Relaxed structures from a DFT study of interstitial C at the Si core of the basal 90° Shockley partial in SiC (P63mc)

They can include metastable forms and reference structures, such as a clean host or a free molecule. Learned potentials proposed many of the starting structures, and made any amorphous part.

The defect in the dipole's cell (C449Si448, charge -1, net moment 1 μB), relaxed in r2SCAN:
897
Lattice="19.5527 -20.1928 -1.5565 17.7566 20.1928 1.5522 0 0 12.3107" pbc="T T T"
Si 8.972 -2.387 -0.185
C 8.887 -5.505 -0.064
C 17.586 -17.962 -0.008
Si 19.374 -17.342 -0.006
C 19.46 -15.448 -0.009
Si 15.947 -14.787 -0.007
Si 21.247 -14.824 -0.011
C 15.977 -12.896 -0.009
C 21.286 -12.922 -0.014
Si 14.211 -12.268 -0.01
Si 19.515 -12.287 -0.012
Si 24.854 -12.311 -0.022
C 14.207 -10.395 -0.012
C 19.521 -10.396 -0.012
C 24.864 -10.402 -0.018
Si 12.43 -9.788 -0.014
Si 17.743 -9.764 -0.011
Si 23.081 -9.76 -0.015
Si 28.432 -9.758 -0.021
C 12.41 -7.914 -0.019
C 17.718 -7.872 -0.011
C 23.069 -7.854 -0.013
C 28.438 -7.833 -0.018
Si 8.882 -7.355 -0.036
Si 14.17 -7.281 -0.012
Si 19.488 -7.242 -0.011
Si 24.85 -7.207 -0.015
Si 30.227 -7.196 -0.023
C 14.127 -5.404 -0.009
C 19.431 -5.353 -0.009
C 24.814 -5.309 -0.014
C 30.249 -5.282 -0.028
Si 10.642 -4.887 -0.019
Si 5.407 -4.814 -0.022
Si 15.872 -4.748 -0.007
Si 21.198 -4.71 -0.011
Si 32.068 -4.68 -0.015
Si 26.605 -4.641 -0.013
C 10.651 -3.056 -0.009
C 5.489 -2.928 -0.019
C 15.771 -2.857 0.001
C 21.081 -2.816 -0.012
C 26.528 -2.763 0.004
C 32.151 -2.778 -0.015
Si 13.987 -2.254 0.003
Si 3.788 -2.24 0.011
Si 19.266 -2.201 -0.005
Si 24.668 -2.14 -0.004
Si 30.348 -2.092 -0.015
C 13.783 -0.366 0.028
C 19.055 -0.316 0.001
C 24.335 -0.26 -0.012
C 36.012 -0.302 0.003
C 30.677 -0.211 -0.011
C 4.056 -0.347 0.073
Si 5.932 0.242 0.123
Si 11.991 0.229 0.071
Si 9.405 0.204 1.202
C 26.902 -0.21 1.302
C 8.07 -3.029 1.362
C 8.969 2.095 1.413
C 20.238 -17.98 1.536
C 22.124 -15.467 1.53
C 16.815 -15.425 1.531
Si 23.922 -14.852 1.521
Si 18.59 -14.806 1.529
C 13.331 -12.872 1.53
C 18.628 -12.91 1.527
C 23.955 -12.941 1.519
Si 16.861 -12.276 1.528
Si 22.18 -12.297 1.524
C 11.55 -10.407 1.526
C 16.861 -10.393 1.527
C 22.19 -10.398 1.525
C 27.539 -10.41 1.517
Si 9.773 -9.809 1.522
Si 15.085 -9.773 1.528
Si 20.408 -9.763 1.527
Si 25.759 -9.755 1.521
C 9.763 -7.943 1.51
C 15.061 -7.89 1.526
C 20.387 -7.864 1.528
C 25.757 -7.837 1.524
Si 11.528 -7.324 1.525
Si 16.823 -7.255 1.528
Si 22.164 -7.228 1.526
Si 27.542 -7.18 1.524
C 6.255 -5.458 1.515
C 11.506 -5.463 1.529
C 16.769 -5.37 1.531
C 22.113 -5.336 1.528
C 27.538 -5.267 1.526
Si 8.027 -4.878 1.457
Si 13.239 -4.786 1.529
Si 18.524 -4.727 1.531
Si 23.89 -4.682 1.525
Si 29.352 -4.616 1.512
C 2.887 -2.872 1.542
C 13.165 -2.895 1.542
C 18.409 -2.834 1.534
C 23.774 -2.788 1.527
C 29.383 -2.715 1.502
Si 6.371 -2.359 1.526
Si 11.394 -2.31 1.526
Si 16.609 -2.217 1.541
Si 21.943 -2.182 1.53
Si 33.102 -2.165 1.532
C 21.701 -0.3 1.531
C 33.37 -0.274 1.525
Si 19.903 0.323 1.538
Si 35.163 0.338 1.536
Si 25.188 0.411 1.524
C 14.384 2.178 1.55
C 19.733 2.217 1.542
Si 5.184 2.796 1.544
Si 10.754 2.758 1.514
Si 16.157 2.821 1.545
Si 21.483 2.855 1.541
Si 31.867 2.912 1.55
C 5.252 4.696 1.535
C 10.69 4.66 1.529
C 16.07 4.712 1.541
C 21.402 4.742 1.544
C 31.934 4.798 1.547
Si 7.058 5.308 1.507
Si 12.471 5.317 1.538
Si 17.841 5.354 1.542
Si 23.158 5.387 1.548
C 7.079 7.229 1.524
C 12.445 7.228 1.538
C 17.799 7.249 1.542
C 23.122 7.271 1.544
C 28.428 7.322 1.544
Si 10.655 7.857 1.535
Si 16.014 7.871 1.541
Si 21.346 7.88 1.543
Si 26.654 7.911 1.546
C 10.657 9.773 1.537
C 16.006 9.765 1.541
C 21.33 9.76 1.541
C 26.644 9.774 1.537
Si 14.228 10.406 1.541
Si 19.559 10.393 1.542
Si 24.868 10.379 1.539
C 24.865 12.248 1.534
C 14.248 12.312 1.543
C 19.571 12.285 1.543
Si 16.037 12.932 1.544
Si 21.346 12.896 1.541
C 16.091 14.826 1.548
C 21.388 14.778 1.542
Si 17.887 15.45 1.549
Si 27.495 -1.989 1.566
C 11.154 -0.421 1.592
C 1.347 -0.317 1.554
C 16.39 -0.331 1.559
Si 3.153 0.301 1.569
Si 14.571 0.285 1.583
Si 29.885 0.447 1.578
C 3.357 2.193 1.552
C 24.973 2.291 1.554
C 30.096 2.339 1.56
Si 26.71 2.911 1.593
C 26.685 4.801 1.565
Si 28.433 5.454 1.551
C 18.001 17.347 1.557
Si 16.249 17.996 1.556
C 6.745 -0.524 1.759
C 28.212 -0.198 2.123
C 8.277 -0.528 2.471
Si 8.807 -2.358 2.905
Si 8.881 -7.341 3.044
C 8.876 -5.48 3.019
Si 10.616 -4.831 3.049
Si 7.943 2.719 2.971
C 7.956 4.641 3.025
C 17.584 -17.96 3.07
Si 19.372 -17.34 3.072
C 19.459 -15.447 3.069
Si 15.96 -14.773 3.071
Si 21.245 -14.823 3.067
C 15.983 -12.889 3.069
C 21.285 -12.921 3.064
Si 14.212 -12.272 3.07
Si 19.514 -12.287 3.067
Si 24.856 -12.312 3.056
C 14.208 -10.399 3.068
C 19.52 -10.396 3.067
C 24.866 -10.402 3.06
Si 12.432 -9.793 3.064
Si 17.742 -9.765 3.067
Si 23.083 -9.758 3.063
Si 28.431 -9.755 3.058
C 12.417 -7.924 3.059
C 17.717 -7.873 3.068
C 23.072 -7.85 3.065
C 28.438 -7.828 3.063
Si 14.172 -7.282 3.063
Si 19.487 -7.242 3.068
Si 24.855 -7.2 3.063
Si 30.226 -7.188 3.063
C 14.13 -5.405 3.064
C 19.43 -5.353 3.07
C 24.822 -5.296 3.064
C 30.246 -5.268 3.067
Si 5.407 -4.82 3.064
Si 15.872 -4.745 3.07
Si 21.197 -4.711 3.067
Si 32.069 -4.676 3.066
Si 26.61 -4.61 3.058
C 5.495 -2.942 3.073
C 10.573 -2.936 3.056
C 15.767 -2.852 3.078
C 21.076 -2.819 3.069
C 32.15 -2.781 3.073
C 26.525 -2.693 3.074
Si 3.783 -2.249 3.081
Si 13.978 -2.247 3.085
Si 19.263 -2.201 3.073
Si 24.657 -2.133 3.059
Si 30.349 -2.067 3.051
C 3.973 -0.351 3.112
C 13.698 -0.365 3.14
C 19.047 -0.316 3.072
C 24.346 -0.26 3.054
C 36.01 -0.3 3.082
C 30.808 -0.208 3.059
Si 5.766 0.239 3.147
Si 0.507 0.321 3.097
Si 17.249 0.31 3.085
Si 22.541 0.346 3.066
Si 32.557 0.374 3.068
C 6.071 2.13 3.067
C 11.663 2.12 3.086
C 17.073 2.204 3.081
C 22.365 2.239 3.08
C 32.721 2.27 3.084
Si 2.49 2.83 3.094
Si 13.455 2.783 3.089
Si 18.831 2.84 3.078
Si 24.1 2.894 3.087
Si 34.492 2.876 3.081
Si 29.298 3.016 3.109
C 13.379 4.682 3.079
C 18.744 4.728 3.079
C 24.043 4.776 3.089
C 29.312 4.868 3.092
Si 9.761 5.281 3.063
Si 15.159 5.336 3.081
Si 20.506 5.368 3.08
Si 25.796 5.424 3.093
Si 31.08 5.447 3.087
C 9.759 7.209 3.072
C 15.123 7.24 3.08
C 20.465 7.258 3.08
C 25.775 7.299 3.084
Si 7.979 7.865 3.066
Si 13.333 7.864 3.079
Si 18.685 7.876 3.08
Si 23.999 7.894 3.081
Si 29.313 7.92 3.083
C 13.331 9.77 3.079
C 18.672 9.764 3.08
C 23.985 9.764 3.078
Si 11.551 10.426 3.076
Si 16.898 10.4 3.08
Si 22.213 10.385 3.079
C 11.564 12.349 3.078
C 16.917 12.298 3.082
C 22.216 12.267 3.079
Si 18.698 12.917 3.082
Si 23.989 12.866 3.072
Si 13.361 12.96 3.08
C 18.751 14.807 3.086
C 13.403 14.859 3.082
Si 20.536 15.426 3.084
Si 15.213 15.472 3.086
C 15.321 17.37 3.091
Si 18.909 17.979 3.096
Si 11.821 0.22 3.187
C 27.556 2.392 3.189
Si 27.944 0.622 3.684
Si 8.339 0.213 4.293
C 8.056 -3.008 4.496
C 8.797 2.081 4.502
C 20.235 -17.978 4.611
C 22.123 -15.465 4.604
C 16.814 -15.429 4.61
Si 18.59 -14.808 4.61
Si 23.922 -14.85 4.596
C 13.325 -12.882 4.609
C 18.627 -12.911 4.607
C 23.955 -12.94 4.595
Si 16.86 -12.277 4.608
Si 22.18 -12.296 4.601
C 11.55 -10.406 4.603
C 16.861 -10.394 4.607
C 22.19 -10.397 4.603
C 27.538 -10.41 4.593
Si 9.773 -9.809 4.596
Si 15.085 -9.771 4.606
Si 20.409 -9.762 4.605
Si 25.76 -9.753 4.598
C 9.764 -7.944 4.583
C 15.06 -7.888 4.604
C 20.389 -7.862 4.606
C 25.758 -7.832 4.602
Si 11.527 -7.322 4.589
Si 16.822 -7.255 4.606
Si 22.166 -7.226 4.604
Si 27.541 -7.173 4.602
C 6.255 -5.464 4.596
C 11.505 -5.457 4.582
C 16.768 -5.37 4.609
C 22.116 -5.332 4.607
C 27.528 -5.244 4.609
Si 8.019 -4.869 4.556
Si 13.246 -4.797 4.603
Si 18.523 -4.726 4.609
Si 23.895 -4.675 4.605
Si 29.33 -4.588 4.599
C 2.89 -2.866 4.622
C 13.18 -2.917 4.613
C 18.406 -2.834 4.612
C 23.786 -2.78 4.61
C 29.323 -2.616 4.606
Si 11.414 -2.364 4.626
Si 6.375 -2.3 4.609
Si 16.609 -2.216 4.616
Si 21.939 -2.178 4.608
Si 33.114 -2.167 4.602
Si 27.366 -2.049 4.641
C 1.362 -0.317 4.646
C 16.403 -0.331 4.623
C 21.673 -0.298 4.593
C 33.373 -0.275 4.615
Si 14.595 0.287 4.64
Si 19.885 0.324 4.608
Si 35.165 0.339 4.622
Si 25.093 0.382 4.618
Si 30.023 0.567 4.568
C 3.371 2.188 4.636
C 14.399 2.181 4.622
C 19.722 2.218 4.616
C 24.96 2.285 4.638
C 30.177 2.424 4.643
Si 10.685 2.686 4.598
Si 5.204 2.781 4.628
Si 16.164 2.824 4.62
Si 21.469 2.86 4.614
Si 31.916 2.955 4.629
C 10.657 4.62 4.609
C 5.259 4.686 4.615
C 16.074 4.714 4.618
C 21.397 4.747 4.618
C 31.956 4.826 4.625
Si 7.066 5.295 4.586
Si 12.454 5.298 4.615
Si 17.844 5.355 4.618
Si 23.149 5.403 4.617
Si 28.429 5.455 4.635
C 7.082 7.221 4.601
C 12.436 7.217 4.615
C 17.801 7.251 4.619
C 23.119 7.282 4.618
C 28.428 7.323 4.626
Si 10.653 7.858 4.611
Si 16.015 7.871 4.618
Si 21.343 7.884 4.619
Si 26.652 7.911 4.622
C 10.657 9.775 4.613
C 16.006 9.766 4.618
C 21.328 9.763 4.618
C 26.643 9.774 4.613
Si 14.228 10.409 4.617
Si 19.557 10.394 4.619
Si 24.868 10.381 4.615
C 14.249 12.315 4.618
C 19.57 12.285 4.62
C 24.866 12.253 4.611
Si 16.037 12.933 4.62
Si 21.345 12.896 4.619
C 16.092 14.827 4.623
C 21.387 14.777 4.621
Si 17.887 15.452 4.625
C 18.002 17.349 4.633
Si 16.249 17.997 4.631
C 6.594 -0.404 4.688
Si 3.18 0.297 4.669
Si 26.668 2.992 4.678
C 26.663 4.849 4.653
C 11.024 -0.534 4.837
C 26.843 -0.23 4.853
C 9.482 -0.555 5.513
Si 8.973 -2.387 5.97
C 19.46 -15.449 6.148
Si 15.944 -14.793 6.147
Si 21.247 -14.824 6.145
C 15.973 -12.901 6.145
C 21.286 -12.922 6.142
Si 14.208 -12.272 6.145
Si 19.514 -12.288 6.144
Si 24.854 -12.31 6.133
C 14.205 -10.398 6.143
C 19.521 -10.396 6.144
C 24.865 -10.401 6.137
Si 12.43 -9.787 6.141
Si 17.743 -9.764 6.145
Si 23.083 -9.757 6.141
Si 28.432 -9.759 6.132
C 12.41 -7.913 6.136
C 17.718 -7.872 6.145
C 23.072 -7.848 6.143
C 28.44 -7.834 6.135
Si 8.881 -7.354 6.12
Si 14.17 -7.28 6.143
Si 19.487 -7.241 6.145
Si 24.856 -7.2 6.142
Si 30.231 -7.2 6.129
C 8.888 -5.505 6.092
C 14.127 -5.403 6.146
C 19.43 -5.353 6.147
C 24.823 -5.293 6.146
C 30.257 -5.286 6.123
Si 10.642 -4.887 6.136
Si 5.406 -4.814 6.134
Si 15.872 -4.747 6.149
Si 21.195 -4.709 6.145
Si 32.077 -4.685 6.138
C 10.651 -3.056 6.146
C 5.489 -2.927 6.137
C 21.071 -2.816 6.146
C 32.166 -2.784 6.138
Si 30.38 -2.102 6.125
C 24.22 -0.262 6.125
C 30.715 -0.217 6.123
Si 22.479 0.346 6.139
Si 32.53 0.372 6.145
C 11.691 2.122 6.141
Si 7.954 2.723 6.09
C 7.96 4.644 6.124
Si 9.761 5.284 6.143
C 9.76 7.211 6.149
Si 7.979 7.864 6.143
C 17.588 -17.963 6.15
Si 19.375 -17.342 6.151
Si 26.614 -4.619 6.168
C 15.771 -2.855 6.156
C 26.555 -2.692 6.22
Si 13.987 -2.253 6.159
Si 3.788 -2.239 6.167
Si 19.258 -2.199 6.151
Si 24.635 -2.12 6.166
C 13.785 -0.365 6.183
C 4.056 -0.347 6.229
C 19.041 -0.314 6.156
C 36.011 -0.301 6.159
Si 11.991 0.229 6.226
Si 0.499 0.322 6.173
Si 17.237 0.31 6.167
C 6.101 2.139 6.184
C 17.068 2.204 6.162
C 22.342 2.244 6.153
C 32.719 2.263 6.166
C 27.514 2.363 6.223
Si 2.487 2.833 6.169
Si 13.468 2.795 6.153
Si 18.828 2.839 6.158
Si 24.063 2.932 6.153
Si 34.493 2.871 6.165
Si 29.275 2.957 6.182
C 13.384 4.689 6.154
C 18.743 4.728 6.158
C 24.028 4.804 6.156
C 29.296 4.831 6.174
Si 15.163 5.339 6.156
Si 20.505 5.369 6.158
Si 31.069 5.431 6.163
Si 25.78 5.453 6.177
C 15.125 7.241 6.156
C 20.465 7.259 6.158
C 25.768 7.318 6.165
Si 13.335 7.863 6.153
Si 18.685 7.876 6.158
Si 23.993 7.901 6.159
Si 29.312 7.924 6.161
C 13.333 9.768 6.154
C 18.672 9.764 6.158
C 23.982 9.769 6.155
Si 11.553 10.421 6.152
Si 16.898 10.4 6.158
Si 22.21 10.388 6.157
C 11.57 12.339 6.152
C 16.916 12.299 6.159
C 22.215 12.268 6.157
Si 18.697 12.918 6.16
Si 23.989 12.863 6.152
Si 13.364 12.957 6.156
C 18.751 14.809 6.163
C 13.41 14.855 6.157
Si 20.536 15.429 6.162
Si 15.217 15.471 6.162
C 15.328 17.368 6.167
Si 18.91 17.98 6.176
Si 5.932 0.242 6.278
Si 27.148 0.544 6.533
Si 9.406 0.204 7.357
C 8.07 -3.029 7.518
Si 8.027 -4.878 7.612
Si 25.061 0.533 7.586
C 8.97 2.095 7.568
C 20.237 -17.98 7.693
C 22.124 -15.467 7.685
C 16.811 -15.431 7.685
Si 23.922 -14.852 7.676
Si 18.587 -14.808 7.684
C 13.329 -12.878 7.685
C 18.625 -12.912 7.682
C 23.955 -12.941 7.674
Si 16.859 -12.28 7.683
Si 22.18 -12.296 7.68
C 11.55 -10.406 7.681
C 16.86 -10.396 7.682
C 22.19 -10.397 7.68
C 27.54 -10.412 7.671
Si 9.772 -9.807 7.679
Si 15.085 -9.773 7.682
Si 20.408 -9.763 7.682
Si 25.76 -9.756 7.676
C 9.763 -7.942 7.666
C 15.061 -7.89 7.681
C 20.388 -7.864 7.683
C 25.76 -7.837 7.679
Si 11.528 -7.324 7.681
Si 16.822 -7.255 7.684
Si 22.164 -7.228 7.682
Si 27.548 -7.191 7.678
C 6.255 -5.458 7.67
C 11.507 -5.463 7.684
C 16.768 -5.37 7.687
C 22.111 -5.335 7.684
C 27.555 -5.277 7.682
Si 13.239 -4.786 7.685
Si 18.523 -4.726 7.687
Si 23.886 -4.68 7.682
Si 29.382 -4.655 7.678
C 2.887 -2.872 7.697
C 13.165 -2.895 7.697
C 18.406 -2.833 7.692
C 23.76 -2.789 7.684
C 29.456 -2.76 7.681
Si 6.371 -2.359 7.681
Si 11.394 -2.31 7.681
Si 16.608 -2.216 7.698
Si 21.928 -2.178 7.687
Si 33.113 -2.17 7.687
Si 27.657 -2.103 7.722
C 11.155 -0.42 7.747
C 1.346 -0.317 7.71
C 16.391 -0.33 7.718
C 21.668 -0.296 7.687
C 33.366 -0.278 7.686
Si 3.152 0.301 7.725
Si 14.571 0.285 7.74
Si 19.884 0.326 7.697
Si 35.164 0.337 7.696
Si 29.958 0.395 7.688
C 3.357 2.193 7.708
C 14.384 2.179 7.706
C 19.723 2.219 7.698
C 30.096 2.292 7.715
C 24.906 2.393 7.705
Si 5.184 2.796 7.7
Si 10.754 2.758 7.67
Si 16.157 2.821 7.702
Si 21.469 2.862 7.696
Si 31.868 2.897 7.704
Si 26.656 3.008 7.738
C 5.252 4.696 7.69
C 10.69 4.66 7.684
C 16.071 4.712 7.697
C 21.397 4.748 7.7
C 31.928 4.785 7.701
C 26.663 4.862 7.721
Si 7.058 5.308 7.662
Si 12.472 5.317 7.693
Si 17.843 5.354 7.698
Si 23.148 5.402 7.704
Si 28.428 5.464 7.705
C 7.079 7.228 7.678
C 12.445 7.228 7.693
C 17.8 7.25 7.697
C 23.118 7.282 7.7
C 28.427 7.329 7.699
Si 10.656 7.857 7.689
Si 16.015 7.871 7.696
Si 21.343 7.884 7.698
Si 26.651 7.919 7.702
C 10.658 9.774 7.691
C 16.006 9.766 7.696
C 21.328 9.764 7.697
C 26.644 9.78 7.692
Si 14.228 10.406 7.695
Si 19.557 10.395 7.697
Si 24.866 10.381 7.694
C 24.864 12.249 7.689
C 14.248 12.312 7.696
C 19.57 12.286 7.698
Si 16.037 12.932 7.698
Si 21.345 12.897 7.696
C 16.092 14.826 7.701
C 21.387 14.779 7.698
Si 17.887 15.45 7.703
C 18.001 17.347 7.711
Si 16.25 17.996 7.708
C 28.198 -0.25 7.8
C 6.745 -0.524 7.914
C 8.277 -0.528 8.627
Si 8.807 -2.358 9.061
Si 7.943 2.719 9.127
C 17.579 -17.962 9.227
Si 19.369 -17.342 9.228
C 19.456 -15.448 9.224
Si 15.953 -14.781 9.225
Si 21.244 -14.824 9.222
C 15.98 -12.894 9.224
C 21.284 -12.922 9.219
Si 14.212 -12.272 9.224
Si 19.513 -12.288 9.221
Si 24.856 -12.313 9.211
C 14.208 -10.399 9.221
C 19.52 -10.396 9.221
C 24.866 -10.403 9.215
Si 12.432 -9.793 9.22
Si 17.742 -9.765 9.222
Si 23.083 -9.759 9.218
Si 28.433 -9.762 9.212
C 12.417 -7.924 9.215
C 17.717 -7.873 9.222
C 23.072 -7.851 9.22
C 28.442 -7.84 9.216
Si 8.881 -7.341 9.2
Si 14.172 -7.282 9.218
Si 19.486 -7.242 9.222
Si 24.855 -7.204 9.218
Si 30.232 -7.204 9.223
C 8.876 -5.48 9.175
C 14.13 -5.405 9.219
C 19.429 -5.353 9.225
C 24.823 -5.299 9.216
C 30.259 -5.29 9.23
Si 5.407 -4.82 9.22
Si 10.616 -4.831 9.204
Si 15.871 -4.745 9.226
Si 21.195 -4.71 9.224
Si 32.081 -4.692 9.225
Si 26.616 -4.634 9.205
C 5.494 -2.942 9.228
C 10.573 -2.936 9.211
C 15.767 -2.852 9.234
C 21.072 -2.817 9.227
C 32.177 -2.797 9.234
C 26.557 -2.712 9.181
Si 3.783 -2.249 9.236
Si 13.978 -2.247 9.241
Si 19.261 -2.2 9.232
Si 24.664 -2.124 9.19
Si 30.4 -2.106 9.23
C 19.05 -0.315 9.238
C 36.007 -0.301 9.242
C 24.344 -0.244 9.156
C 30.787 -0.239 9.222
Si 17.25 0.311 9.247
Si 22.534 0.352 9.204
Si 32.545 0.363 9.236
C 6.071 2.13 9.223
C 11.664 2.121 9.241
C 17.073 2.204 9.24
C 22.352 2.243 9.237
C 32.715 2.258 9.24
Si 13.455 2.783 9.245
Si 18.831 2.84 9.238
Si 34.488 2.87 9.238
Si 29.286 2.996 9.247
C 7.957 4.641 9.18
C 13.379 4.682 9.235
C 18.745 4.728 9.238
C 29.306 4.854 9.237
Si 9.761 5.28 9.218
Si 15.16 5.336 9.237
Si 20.507 5.369 9.24
Si 31.075 5.438 9.24
C 9.76 7.208 9.227
C 15.123 7.239 9.235
C 20.466 7.259 9.238
C 25.769 7.317 9.243
Si 7.979 7.863 9.221
Si 13.334 7.863 9.234
Si 18.686 7.876 9.237
Si 23.994 7.9 9.241
Si 29.313 7.923 9.237
C 13.332 9.769 9.234
C 18.672 9.764 9.236
C 23.982 9.768 9.235
Si 11.552 10.422 9.231
Si 16.898 10.4 9.236
Si 22.21 10.388 9.235
C 11.567 12.344 9.232
C 16.916 12.298 9.237
C 22.215 12.269 9.234
Si 18.697 12.918 9.238
Si 23.988 12.866 9.228
Si 13.363 12.955 9.234
C 18.751 14.808 9.241
C 13.409 14.854 9.236
Si 20.536 15.426 9.239
Si 15.217 15.47 9.241
C 15.327 17.367 9.246
C 3.973 -0.351 9.267
C 13.698 -0.365 9.296
Si 5.766 0.239 9.302
Si 11.821 0.22 9.343
Si 0.505 0.32 9.255
C 27.531 2.392 9.262
Si 2.49 2.829 9.25
Si 24.069 2.93 9.253
C 24.031 4.803 9.253
Si 25.782 5.452 9.255
Si 18.908 17.979 9.251
Si 27.846 0.564 9.435
Si 8.339 0.213 10.448
C 27.539 -10.412 10.749
C 9.764 -7.945 10.739
Si 11.527 -7.322 10.744
C 11.505 -5.457 10.737
Si 8.019 -4.869 10.711
C 8.056 -3.008 10.651
C 23.795 -2.774 10.747
C 29.325 -2.626 10.748
C 26.822 -0.262 10.67
Si 25.104 0.386 10.728
Si 29.904 0.537 10.721
C 8.797 2.081 10.657
Si 7.066 5.294 10.742
C 20.235 -17.978 10.766
Si 22.04 -17.36 10.767
C 22.122 -15.465 10.759
C 16.81 -15.43 10.765
Si 23.921 -14.85 10.751
Si 18.587 -14.809 10.764
C 13.33 -12.877 10.763
C 18.626 -12.912 10.761
C 23.955 -12.94 10.75
Si 16.86 -12.278 10.763
Si 22.179 -12.297 10.756
C 11.551 -10.408 10.759
C 16.861 -10.394 10.761
C 22.19 -10.398 10.757
Si 9.773 -9.809 10.753
Si 15.085 -9.771 10.76
Si 20.408 -9.762 10.759
Si 25.759 -9.756 10.753
C 15.061 -7.888 10.759
C 20.389 -7.862 10.76
C 25.757 -7.838 10.756
Si 16.822 -7.255 10.761
Si 22.166 -7.226 10.759
Si 27.544 -7.186 10.752
C 6.255 -5.464 10.752
C 16.768 -5.37 10.764
C 22.118 -5.331 10.759
C 27.533 -5.269 10.75
Si 13.246 -4.797 10.759
Si 18.523 -4.727 10.765
Si 23.897 -4.675 10.756
Si 29.33 -4.603 10.754
C 2.89 -2.867 10.777
C 13.179 -2.917 10.769
C 18.407 -2.835 10.769
Si 11.413 -2.364 10.782
Si 6.375 -2.3 10.764
Si 16.61 -2.217 10.773
Si 21.951 -2.179 10.759
Si 33.117 -2.169 10.771
Si 27.352 -2.094 10.771
C 6.594 -0.404 10.843
C 1.362 -0.318 10.801
C 16.404 -0.331 10.782
C 21.714 -0.296 10.759
C 33.36 -0.278 10.78
Si 3.18 0.297 10.825
Si 14.596 0.287 10.797
Si 19.906 0.324 10.771
Si 35.156 0.338 10.781
C 3.371 2.187 10.792
C 14.399 2.181 10.779
C 19.729 2.217 10.778
C 24.968 2.284 10.77
C 30.143 2.393 10.78
Si 10.685 2.685 10.753
Si 5.204 2.781 10.783
Si 16.165 2.824 10.777
Si 21.477 2.856 10.78
Si 31.893 2.933 10.779
Si 26.676 2.988 10.792
C 10.657 4.62 10.764
C 5.259 4.686 10.77
C 16.074 4.714 10.775
C 21.4 4.744 10.78
C 26.668 4.845 10.787
C 31.945 4.811 10.778
Si 12.455 5.297 10.77
Si 17.844 5.355 10.776
Si 23.152 5.402 10.789
Si 28.433 5.455 10.783
C 7.082 7.22 10.756
C 12.437 7.216 10.771
C 17.801 7.25 10.775
C 23.119 7.281 10.782
C 28.429 7.323 10.777
Si 10.654 7.856 10.767
Si 16.015 7.871 10.774
Si 21.344 7.884 10.778
Si 26.653 7.911 10.781
C 10.659 9.772 10.769
C 16.007 9.766 10.774
C 21.328 9.763 10.774
C 26.643 9.774 10.771
Si 14.229 10.407 10.773
Si 19.557 10.394 10.775
Si 24.868 10.381 10.772
C 14.249 12.313 10.774
C 19.57 12.285 10.776
C 24.866 12.253 10.766
Si 16.037 12.933 10.776
Si 21.345 12.896 10.775
C 16.092 14.826 10.78
C 21.386 14.777 10.776
Si 17.887 15.451 10.781
C 18.002 17.349 10.789
Si 16.249 17.996 10.789
C 11.024 -0.534 10.992
C 9.482 -0.555 11.668
Si 27.603 0.528 12.131
Si 7.954 2.723 12.245
Si 0.498 0.322 12.327
Si 17.244 0.31 12.323
Si 22.549 0.342 12.307
Si 32.5 0.371 12.31
C 6.101 2.139 12.339
C 11.69 2.122 12.297
C 17.071 2.203 12.319
C 22.37 2.236 12.315
C 32.705 2.262 12.32
C 27.547 2.382 12.314
Si 13.467 2.795 12.308
Si 18.832 2.838 12.316
Si 24.107 2.892 12.323
Si 34.483 2.87 12.32
Si 29.293 2.986 12.322
C 7.96 4.644 12.279
C 13.384 4.689 12.31
C 18.744 4.727 12.315
C 24.046 4.775 12.321
C 29.307 4.85 12.322
Si 9.761 5.284 12.298
Si 15.162 5.339 12.311
Si 20.507 5.367 12.317
Si 25.798 5.422 12.337
Si 31.075 5.439 12.318
C 9.761 7.21 12.304
C 15.125 7.24 12.312
C 20.465 7.257 12.315
C 25.775 7.298 12.323
Si 7.979 7.863 12.298
Si 13.335 7.862 12.309
Si 18.685 7.876 12.314
Si 24 7.893 12.318
Si 29.313 7.92 12.316
C 13.333 9.767 12.31
C 18.672 9.763 12.314
C 23.985 9.764 12.312
Si 11.554 10.418 12.31
Si 16.898 10.4 12.314
Si 22.213 10.385 12.313
C 11.571 12.334 12.312
C 16.917 12.298 12.315
C 22.216 12.266 12.312
Si 18.698 12.918 12.316
Si 23.99 12.863 12.307
Si 13.364 12.954 12.315
C 18.751 14.808 12.319
C 13.412 14.851 12.32
Si 20.536 15.428 12.318
Si 15.218 15.47 12.32
C 15.329 17.367 12.327
Si 18.91 17.979 12.332
